Relaxed structures from a DFT study of the gas-phase reaction Ru(dmbd)(CO)2 + Si(OH)(NH2)3 → RuH(OSi(NH2)3)(dmbd)(CO)2; second reactant: a molecular model of a silanol on nitride, surface modeled: silicon nitride, dmbd: 2,3-dimethylbutadiene

They can include metastable forms and fragments. Learned potentials proposed many of the starting structures.

A free molecule (8 C, 17 H, 3 N, 3 O, 1 Ru and 1 Si atoms, singlet), relaxed in ωB97X-D3(BJ):
33
pbc="F F F"
Ru 0.828 0.289 0.704
C 0.604 -3.526 -1.469
H -0.137 -3.999 -0.822
H 1.333 -4.186 -1.947
C 0.643 -2.201 -1.679
C 1.682 -1.593 -2.588
H 1.213 -1.127 -3.47
H 2.382 -2.362 -2.942
H 2.255 -0.815 -2.061
C -0.378 -1.3 -1.059
C -0.414 0.032 -1.366
H 0.275 0.47 -2.09
H -1.286 0.619 -1.067
C -1.508 -1.909 -0.262
H -2.198 -2.421 -0.953
H -1.15 -2.652 0.463
H -2.039 -1.125 0.294
C 1.923 0.914 2.036
O 2.633 1.329 2.838
C 1.215 -1.449 1.254
O 1.483 -2.498 1.629
H 2.15 0.275 -0.182
N 0.281 2.365 0.278
H 0.016 2.53 -0.685
H 0.95 3.082 0.528
Si -1.122 2.179 1.429
N -0.636 3.189 2.74
H -1.34 3.397 3.434
H 0.242 3.002 3.205
N -2.563 2.843 0.791
H -3.343 2.243 0.582
H -2.828 3.807 0.906
O -1.163 0.598 1.533

The reactants' complex (8 C, 17 H, 3 N, 3 O, 1 Ru and 1 Si atoms, singlet), relaxed in ωB97X-D3(BJ):
33
pbc="F F F"
Ru 0.491 0.461 0.596
C 1.184 0.574 -1.467
H 1.061 -0.245 -2.186
H 2.179 1.029 -1.508
C 0.023 1.432 -1.317
C -1.218 1.209 -2.147
H -1.196 0.217 -2.625
H -2.146 1.298 -1.563
H -1.265 1.949 -2.963
C 0.081 2.413 -0.292
C 1.307 2.409 0.491
H 1.305 3.056 1.375
H 2.268 2.421 -0.034
C -1.06 3.347 0.025
H -2.046 2.901 -0.165
H -0.978 4.26 -0.588
H -1.02 3.654 1.08
C 2.033 -0.31 1.35
O 3.048 -0.618 1.794
C -0.401 0.802 2.229
O -0.934 1.047 3.218
N -0.867 -1.266 0.096
H -1.702 -1.212 0.668
H -1.157 -1.127 -0.866
Si -0.01 -2.804 0.308
N -0.827 -4.196 -0.222
H -1.5 -4.694 0.333
H -0.61 -4.642 -1.097
N 0.145 -2.926 1.999
H 0.441 -2.132 2.545
H 0.453 -3.795 2.406
O 1.273 -2.701 -0.707
H 1.644 -1.81 -0.765
